Relaxed surfaces of Cr8Ru (I4/mmm)

Miller indices refer to the conventional cell with roughly a = 8.5 Å, c = 2.8 Å. A slab's termination, or an adsorbate's site, needn't be the most stable one. Unless it was free, the lattice is the bulk crystal's, which may come from another functional.

A (110) slab (32 Cr and 4 Ru atoms), relaxed in PBEsol with the first 12 atoms held:
36
Lattice="2.8392 0 0 0 12.0691 0 0 0 24.4704" pbc="T T F"
Ru 1.42 0 11.226
Cr 0 2.082 11.226
Cr 1.42 3.953 11.226
Ru 0 6.035 11.226
Cr 1.42 8.116 11.226
Cr 0 9.987 11.226
Cr 1.42 2.019 13.245
Cr 0 4.016 13.245
Cr 0 8.053 13.245
Cr 1.42 10.05 13.245
Cr 0 0 13.308
Cr 1.42 6.035 13.308
Cr 1.42 0 7.297
Cr 0 2.053 7.292
Cr 1.42 3.982 7.292
Cr 0 6.035 7.297
Cr 1.42 8.087 7.292
Cr 0 10.016 7.292
Cr 0 0 9.106
Cr 1.42 6.035 9.106
Cr 1.42 2.018 9.214
Cr 0 4.017 9.214
Cr 0 8.052 9.214
Cr 1.42 10.051 9.214
Cr 1.42 0 15.214
Cr 0 2.019 15.248
Cr 1.42 4.016 15.248
Cr 0 6.035 15.214
Cr 1.42 8.053 15.248
Cr 0 10.05 15.248
Ru 0 0 17.2
Cr 1.42 2.109 17.226
Cr 0 3.926 17.226
Ru 1.42 6.035 17.2
Cr 0 8.143 17.226
Cr 1.42 9.96 17.226

A (101) slab (64 Cr and 8 Ru atoms), relaxed in PBEsol:
72
Lattice="8.5341 0 0 0 8.994 0 0 0 24.3045" pbc="T T F"
Cr 2.792 2.64 7.347
Cr 5.742 2.64 7.347
Cr 1.475 7.137 7.347
Cr 7.059 7.137 7.347
Cr 0 2.643 7.35
Cr 4.267 7.14 7.35
Cr 1.417 4.443 8.134
Cr 7.117 4.443 8.134
Ru 4.267 4.488 8.059
Cr 2.85 8.94 8.134
Cr 5.684 8.94 8.134
Ru 0 8.985 8.059
Cr 1.477 1.809 8.959
Cr 4.267 1.766 9.005
Cr 7.057 1.809 8.959
Cr 0 6.263 9.005
Cr 2.79 6.306 8.959
Cr 5.745 6.306 8.959
Cr 0 3.6 9.911
Cr 2.813 3.575 9.898
Cr 5.721 3.575 9.898
Cr 1.454 8.072 9.898
Cr 4.267 8.097 9.911
Cr 7.08 8.072 9.898
Ru 0 0.903 10.798
Cr 2.856 0.908 10.81
Cr 5.678 0.908 10.81
Cr 1.411 5.405 10.81
Ru 4.267 5.4 10.798
Cr 7.123 5.405 10.81
Cr 1.466 2.746 11.698
Cr 4.267 2.687 11.703
Cr 7.068 2.746 11.698
Cr 0 7.184 11.703
Cr 2.801 7.243 11.698
Cr 5.733 7.243 11.698
Cr 4.267 0.002 12.601
Cr 2.801 4.44 12.606
Cr 5.733 4.44 12.606
Cr 0 4.499 12.601
Cr 1.466 8.937 12.606
Cr 7.068 8.937 12.606
Ru 0 1.786 13.507
Cr 2.856 1.781 13.495
Cr 5.678 1.781 13.495
Cr 1.411 6.278 13.495
Ru 4.267 6.283 13.507
Cr 7.123 6.278 13.495
Cr 1.454 3.611 14.407
Cr 4.267 3.586 14.393
Cr 7.08 3.611 14.407
Cr 0 8.083 14.393
Cr 2.813 8.108 14.407
Cr 5.721 8.108 14.407
Cr 1.477 0.879 15.345
Cr 4.267 0.922 15.299
Cr 7.057 0.879 15.345
Cr 0 5.42 15.299
Cr 2.79 5.376 15.345
Cr 5.745 5.376 15.345
Ru 0 2.698 16.245
Cr 2.85 2.743 16.17
Cr 5.684 2.743 16.17
Cr 1.417 7.24 16.17
Ru 4.267 7.195 16.245
Cr 7.117 7.24 16.17
Cr 0 0.045 16.954
Cr 2.792 0.049 16.957
Cr 5.742 0.049 16.957
Cr 1.475 4.546 16.957
Cr 4.267 4.542 16.954
Cr 7.059 4.546 16.957

A (100) slab (32 Cr and 4 Ru atoms, net moment 1.9 μB), relaxed in PBEsol with the first 18 atoms held:
36
Lattice="2.8392 0 0 0 8.5341 0 0 0 30.0761" pbc="T T F"
Ru 0 0 11.477
Cr 0 2.855 11.477
Cr 0 5.679 11.477
Cr 1.42 1.472 12.949
Cr 1.42 4.267 12.889
Cr 1.42 7.062 12.949
Cr 0 0 14.332
Cr 0 2.795 14.272
Cr 0 5.739 14.272
Cr 1.42 1.412 15.744
Ru 1.42 4.267 15.744
Cr 1.42 7.122 15.744
Cr 0 0 17.156
Cr 0 2.795 17.216
Cr 0 5.739 17.216
Cr 1.42 1.472 18.539
Cr 1.42 7.062 18.539
Cr 1.42 4.267 18.599
Cr 1.42 1.444 7.349
Ru 1.42 4.267 7.302
Cr 1.42 7.09 7.349
Cr 0 0 8.624
Cr 0 2.807 8.608
Cr 0 5.728 8.608
Cr 1.42 1.461 10.049
Cr 1.42 7.073 10.049
Cr 1.42 4.267 10.074
Ru 0 0 20.003
Cr 0 2.85 19.994
Cr 0 5.684 19.994
Cr 1.42 4.267 21.441
Cr 1.42 1.48 21.537
Cr 1.42 7.054 21.537
Cr 0 0 22.8
Cr 0 2.857 22.757
Cr 0 5.677 22.757

A (211) slab (80 Cr and 10 Ru atoms), relaxed in PBEsol:
90
Lattice="8.994 0 0 -1.7925 10.0927 0 0 0 25.0561" pbc="T T F"
Cr 5.411 0.97 7.417
Cr 3.633 2.601 7.409
Cr 1.829 4.252 7.375
Cr 0.018 6.016 7.417
Cr 7.234 7.647 7.409
Cr 5.429 9.298 7.375
Cr 6.302 3.184 7.95
Cr 0.908 8.23 7.95
Ru 8.157 1.427 8.016
Cr 4.566 4.729 8
Ru 2.764 6.473 8.016
Cr -0.828 9.775 8
Cr 0.071 3.609 8.644
Cr 3.672 8.655 8.644
Cr 3.606 0.228 8.728
Cr 1.812 1.904 8.739
Cr 7.207 5.274 8.728
Cr 5.413 6.951 8.739
Cr 6.25 0.701 9.464
Cr 4.483 2.419 9.488
Cr 2.677 4.084 9.489
Cr 0.857 5.748 9.464
Cr -0.911 7.465 9.488
Cr 6.278 9.13 9.489
Ru 7.192 2.892 10.25
Cr 5.336 4.594 10.185
Ru 1.798 7.938 10.25
Cr -0.058 9.641 10.185
Cr 0.033 1.176 10.267
Cr 3.633 6.222 10.267
Cr 4.535 0.049 10.994
Cr 2.693 1.692 11.009
Cr 0.897 3.372 11
Cr -0.858 5.096 10.994
Cr 6.294 6.738 11.009
Cr 4.498 8.418 11
Cr 7.205 0.464 11.775
Cr 5.37 2.105 11.778
Cr 3.593 3.835 11.773
Cr 1.812 5.51 11.775
Cr -0.023 7.152 11.778
Cr 7.194 8.882 11.773
Cr 0.863 0.987 12.489
Ru 6.305 4.315 12.528
Cr 4.464 6.034 12.489
Ru 0.912 9.361 12.528
Cr 8.147 2.596 12.567
Cr 2.754 7.642 12.567
Cr 3.64 1.478 13.278
Cr 1.804 3.119 13.281
Cr 0.024 4.794 13.283
Cr 7.24 6.524 13.278
Cr 5.405 8.165 13.281
Cr 3.624 9.84 13.283
Cr 6.316 1.891 14.047
Cr 0.923 6.938 14.047
Cr 8.112 0.211 14.056
Cr 4.475 3.534 14.062
Cr 2.719 5.257 14.056
Cr -0.919 8.58 14.062
Ru 1.818 0.691 14.806
Cr -0.017 2.407 14.789
Ru 5.419 5.738 14.806
Cr 3.584 7.453 14.789
Cr 7.275 4.035 14.872
Cr 1.881 9.081 14.872
Cr 4.527 1.164 15.568
Cr 2.76 2.882 15.592
Cr 0.94 4.546 15.567
Cr -0.866 6.211 15.568
Cr 6.36 7.928 15.592
Cr 4.54 9.592 15.567
Cr 7.198 1.679 16.317
Cr 5.404 3.356 16.329
Cr 1.804 6.725 16.317
Cr 0.01 8.402 16.329
Cr 3.545 5.02 16.412
Cr 7.146 10.067 16.412
Ru 0.852 2.156 17.04
Ru 4.453 7.202 17.04
Cr 2.708 0.399 17.106
Cr 8.045 3.9 17.056
Cr 6.309 5.446 17.106
Cr 2.652 8.947 17.056
Cr 5.377 0.982 17.647
Cr 3.599 2.613 17.639
Cr -0.017 6.028 17.647
Cr 7.2 7.66 17.639
Cr 1.788 4.377 17.681
Cr 5.388 9.424 17.681

A (310) slab (64 Cr and 8 Ru atoms), relaxed in PBEsol:
72
Lattice="2.8392 0 0 0 26.9872 0 0 0 24.3782" pbc="T T F"
Cr 0 3.463 7.29
Cr 1.42 16.956 7.29
Cr 1.42 8.037 7.383
Cr 0 12.626 7.375
Cr 0 21.531 7.383
Cr 1.42 26.12 7.375
Ru 1.42 5.382 8.111
Cr 0 9.784 8.125
Ru 0 18.875 8.111
Cr 1.42 23.277 8.125
Cr 0 0.855 8.177
Cr 1.42 14.348 8.177
Cr 1.42 11.698 8.909
Cr 0 25.191 8.909
Cr 1.42 2.668 9.047
Cr 0 16.162 9.047
Cr 0 7.204 9.084
Cr 1.42 20.697 9.084
Cr 1.42 0.002 9.942
Cr 0 4.486 9.939
Cr 1.42 8.959 9.905
Cr 0 13.495 9.942
Cr 1.42 17.98 9.939
Cr 0 22.452 9.905
Cr 0 1.813 10.841
Cr 1.42 6.307 10.849
Ru 0 10.812 10.837
Cr 1.42 15.306 10.841
Cr 0 19.8 10.849
Ru 1.42 24.306 10.837
Cr 1.42 3.633 11.7
Cr 0 17.126 11.7
Cr 0 8.102 11.76
Cr 1.42 12.661 11.763
Cr 1.42 21.595 11.76
Cr 0 26.155 11.763
Cr 1.42 0.832 12.615
Cr 0 5.392 12.619
Cr 0 14.326 12.615
Cr 1.42 18.886 12.619
Cr 1.42 9.861 12.678
Cr 0 23.355 12.678
Ru 0 2.682 13.542
Cr 1.42 7.187 13.529
Cr 0 11.681 13.537
Ru 1.42 16.175 13.542
Cr 0 20.681 13.529
Cr 1.42 25.174 13.537
Cr 0 -0.002 14.437
Cr 0 9.007 14.44
Cr 1.42 13.492 14.437
Cr 1.42 22.501 14.44
Cr 1.42 4.535 14.473
Cr 0 18.029 14.473
Cr 0 6.29 15.294
Cr 1.42 10.826 15.331
Cr 1.42 19.783 15.294
Cr 0 24.319 15.331
Cr 1.42 1.796 15.469
Cr 0 15.289 15.469
Cr 0 12.639 16.201
Cr 1.42 26.133 16.201
Cr 0 3.71 16.253
Ru 1.42 8.112 16.267
Cr 1.42 17.204 16.253
Ru 0 21.605 16.267
Cr 0 0.867 17.003
Cr 1.42 5.456 16.995
Cr 1.42 14.361 17.003
Cr 0 18.95 16.995
Cr 0 10.031 17.088
Cr 1.42 23.525 17.088

A (210) slab (48 Cr and 6 Ru atoms, net moment 0.1 μB), relaxed in PBEsol with the first 21 atoms held:
54
Lattice="2.8392 0 0 0 19.0829 0 0 0 25.8031" pbc="T T F"
Cr 1.42 15.925 10.893
Cr 1.42 3.158 11.027
Ru 1.42 9.541 10.96
Cr 0 5.093 11.605
Cr 0 11.516 11.618
Cr 0 17.82 11.591
Cr 1.42 0.632 12.223
Cr 1.42 6.988 12.237
Cr 1.42 13.291 12.21
Cr 0 2.567 12.802
Cr 0 8.883 12.935
Ru 0 15.266 12.868
Cr 1.42 4.462 13.5
Cr 1.42 10.818 13.513
Cr 1.42 17.241 13.527
Cr 0 6.356 14.131
Cr 0 12.713 14.145
Cr 0 19.016 14.118
Cr 1.42 8.291 14.71
Ru 1.42 1.908 14.777
Cr 1.42 14.608 14.843
Cr 1.42 10.878 7.311
Cr 0 0.019 7.933
Cr 0 6.323 7.946
Cr 0 12.714 7.886
Cr 1.42 1.751 8.424
Cr 1.42 8.132 8.424
Cr 1.42 14.571 8.494
Cr 0 10.158 8.916
Ru 0 3.768 9.063
Cr 0 16.475 9.074
Cr 1.42 5.707 9.718
Cr 1.42 12.075 9.721
Cr 1.42 18.411 9.702
Cr 0 1.254 10.343
Cr 0 7.59 10.307
Cr 0 13.99 10.335
Cr 0 3.859 15.43
Cr 0 10.199 15.423
Cr 0 16.529 15.419
Cr 1.42 5.732 16.021
Cr 1.42 12.111 16.04
Cr 1.42 18.436 16.023
Ru 0 7.69 16.676
Cr 0 14.052 16.661
Cr 0 1.28 16.821
Cr 1.42 3.301 17.313
Cr 1.42 9.669 17.319
Cr 1.42 15.912 17.314
Cr 0 5.119 17.794
Cr 0 17.804 17.847
Cr 0 11.479 17.865
Cr 1.42 0.57 18.434
Ru 1.42 13.414 18.496

A (210) slab (48 Cr and 6 Ru atoms, net moment 1.3 μB), relaxed in PBEsol with the first 21 atoms held:
54
Lattice="2.8392 0 0 0 19.0829 0 0 0 27.0531" pbc="T T F"
Cr 1.42 3.171 11.645
Cr 1.42 9.475 11.618
Cr 1.42 15.898 11.631
Cr 0 17.833 12.21
Cr 0 5.067 12.343
Ru 0 11.45 12.277
Cr 1.42 0.645 12.908
Cr 1.42 7.002 12.922
Cr 1.42 13.425 12.935
Cr 0 2.54 13.54
Cr 0 15.2 13.527
Cr 0 8.896 13.553
Cr 1.42 4.475 14.118
Ru 1.42 17.175 14.185
Cr 1.42 10.791 14.251
Cr 0 0.067 14.843
Cr 0 6.37 14.816
Cr 0 12.726 14.83
Cr 1.42 1.842 15.435
Cr 1.42 8.265 15.448
Cr 1.42 14.621 15.462
Cr 0 15.309 7.334
Cr 1.42 17.028 7.832
Ru 0 19.051 8.503
Cr 0 12.691 8.57
Cr 1.42 14.588 9.111
Cr 1.42 1.962 9.173
Cr 1.42 8.236 9.253
Cr 0 3.706 9.734
Cr 0 10.047 9.738
Cr 0 16.525 9.753
Cr 1.42 12.058 10.237
Ru 1.42 5.68 10.377
Cr 1.42 18.439 10.389
Cr 0 1.281 11.018
Cr 0 7.622 11.029
Cr 0 13.984 11.021
Ru 0 3.811 16.091
Cr 0 10.236 16.085
Cr 0 16.496 16.188
Cr 1.42 5.756 16.737
Cr 1.42 12.099 16.718
Cr 1.42 18.448 16.724
Cr 0 1.28 17.335
Cr 0 13.985 17.279
Cr 0 7.665 17.383
Ru 1.42 9.57 17.917
Cr 1.42 15.929 17.926
Cr 1.42 3.188 18.137
Cr 0 5.201 18.614
Cr 0 17.872 18.556
Cr 1.42 6.98 19.108
Cr 1.42 0.635 19.162
Cr 0 2.482 19.745

A (100) slab (32 Cr and 4 Ru atoms), relaxed in PBEsol:
36
Lattice="2.8392 0 0 0 8.5341 0 0 0 30.1652" pbc="T T F"
Cr 1.42 1.533 7.23
Cr 1.42 7.001 7.23
Cr 1.42 4.267 7.369
Ru 0 0 8.616
Cr 0 2.857 8.649
Cr 0 5.677 8.649
Cr 1.42 4.267 10.133
Cr 1.42 1.454 10.156
Cr 1.42 7.08 10.156
Cr 0 0 11.517
Cr 0 2.786 11.464
Cr 0 5.748 11.464
Cr 1.42 1.411 12.96
Ru 1.42 4.267 12.952
Cr 1.42 7.123 12.96
Cr 0 0 14.353
Cr 0 2.798 14.399
Cr 0 5.736 14.399
Cr 1.42 1.469 15.766
Cr 1.42 4.267 15.812
Cr 1.42 7.065 15.766
Ru 0 0 17.213
Cr 0 2.856 17.205
Cr 0 5.678 17.205
Cr 1.42 4.267 18.648
Cr 1.42 1.481 18.701
Cr 1.42 7.053 18.701
Cr 0 0 20.032
Cr 0 2.813 20.009
Cr 0 5.722 20.009
Cr 1.42 1.41 21.516
Ru 1.42 4.267 21.549
Cr 1.42 7.124 21.516
Cr 0 0 22.797
Cr 0 2.734 22.935
Cr 0 5.8 22.935

A (210) slab (48 Cr and 6 Ru atoms), relaxed in PBEsol:
54
Lattice="2.8392 0 0 0 19.0829 0 0 0 25.2781" pbc="T T F"
Cr 0 11.333 7.321
Cr 0 18.018 7.324
Cr 0 5.125 7.396
Cr 1.42 0.656 7.754
Cr 1.42 6.942 7.903
Ru 1.42 13.366 7.898
Cr 0 8.848 8.535
Cr 0 15.369 8.491
Cr 0 2.54 8.567
Cr 1.42 10.767 9.119
Cr 1.42 17.092 9.092
Cr 1.42 4.442 9.156
Cr 0 6.391 9.75
Ru 0 0.033 9.775
Cr 0 12.705 9.779
Cr 1.42 1.972 10.443
Cr 1.42 8.274 10.387
Cr 1.42 14.642 10.36
Cr 0 10.186 11.042
Cr 0 16.552 11.038
Cr 0 3.783 11.073
Cr 1.42 12.116 11.587
Ru 1.42 5.727 11.718
Cr 1.42 18.43 11.735
Cr 0 7.71 12.346
Cr 0 14.011 12.282
Cr 0 1.288 12.36
Cr 1.42 9.464 12.933
Cr 1.42 15.887 12.918
Cr 1.42 3.164 12.996
Cr 0 17.827 13.543
Ru 0 11.447 13.56
Cr 0 5.058 13.691
Cr 1.42 0.623 14.24
Cr 1.42 6.989 14.237
Cr 1.42 13.392 14.204
Cr 0 15.203 14.834
Cr 0 2.532 14.918
Cr 0 8.9 14.892
Cr 1.42 4.469 15.499
Cr 1.42 10.784 15.528
Ru 1.42 17.142 15.503
Cr 0 12.733 16.121
Cr 0 0.083 16.186
Cr 0 6.408 16.161
Cr 1.42 8.326 16.744
Cr 1.42 14.635 16.711
Cr 1.42 1.806 16.786
Ru 0 3.808 17.381
Cr 0 10.233 17.375
Cr 0 16.519 17.524
Cr 1.42 12.049 17.882
Cr 1.42 5.841 17.958
Cr 1.42 18.24 17.953
